Relaxed structures: R-3m Ba3V2O8(0001) on P63mc GaN(11-20)

2 cells of Ba3V2O8(0001) on 2 of GaN(11-20), with [1-210] along [1-100]; the film is strained by +4.1% and −4.2% in the plane and +0.4% along its normal. The learned potential PET-MAD placed the film on the substrate, for up to three pairs of terminations. DFT then relaxed up to 6 Å on each side of the interface, with the rest of the substrate held and the rest of the film rigid, and the same atoms of each slab alone.

The strained slab of R-3m Ba3V2O8(0001) alone (18 Ba, 48 O and 12 V atoms), relaxed in r2SCAN+rVV10:
78
Lattice="0 5.512 0 -10.3655 0 0 0 0 33.6" pbc="T T F"
Ba -2.71 2.598 7.086
Ba -7.911 5.351 7.087
O -0.259 1.396 7.436
O -5.458 4.174 7.433
O -5.099 1.376 7.553
O -8.059 2.508 7.643
O -10.3 4.112 7.551
O -2.877 5.26 7.637
V -9.703 2.637 8.141
V -4.52 5.403 8.136
O -2.706 2.61 9.555
O -7.891 5.364 9.555
Ba -6.19 2.681 9.652
Ba -1.014 5.43 9.655
O -9.89 2.558 9.84
O -4.702 5.322 9.837
V -2.787 2.643 11.263
V -7.97 5.399 11.263
O -4.426 2.615 11.805
O -9.609 5.371 11.805
O -7.139 1.249 11.862
O -2.014 1.266 11.868
O -7.197 4.022 11.868
O -1.956 4.005 11.862
Ba -9.709 2.643 12.422
Ba -4.526 5.399 12.422
Ba -6.254 2.63 14.066
Ba -1.071 5.386 14.066
O -8.761 1.25 14.618
O -3.638 1.268 14.624
O -8.821 4.024 14.624
O -3.579 4.006 14.618
O -1.167 2.653 14.684
O -6.35 5.409 14.684
V -2.805 2.628 15.239
V -7.988 5.384 15.239
O -6.161 2.646 16.67
O -0.978 5.402 16.67
Ba -9.707 2.636 16.807
Ba -4.524 5.393 16.807
O -2.895 2.626 16.944
O -8.078 5.382 16.944
V -6.245 2.644 18.375
V -1.062 5.4 18.375
O -7.881 2.615 18.932
O -2.698 5.371 18.932
O -0.229 1.249 18.989
O -5.469 1.266 18.994
O -5.412 4.005 18.989
O -0.286 4.022 18.994
Ba -2.799 2.643 19.548
Ba -7.981 5.399 19.548
Ba -9.709 2.63 21.193
Ba -4.526 5.386 21.193
O -1.851 1.25 21.745
O -7.034 4.006 21.745
O -7.093 1.268 21.75
O -4.623 2.653 21.81
O -1.911 4.024 21.75
O -9.806 5.409 21.81
V -6.261 2.628 22.349
V -1.079 5.384 22.349
O -9.508 2.657 23.761
O -4.325 5.413 23.761
Ba -2.874 2.632 23.973
Ba -8.057 5.388 23.973
O -6.328 2.633 24.059
O -1.145 5.389 24.059
V -9.718 2.64 25.464
V -4.535 5.396 25.464
O -1.006 2.634 25.944
O -6.188 5.389 25.944
O -3.776 1.244 26.128
O -8.957 1.27 26.108
O -8.959 4 26.128
O -3.774 4.026 26.108
Ba -6.337 2.639 26.521
Ba -1.155 5.395 26.521
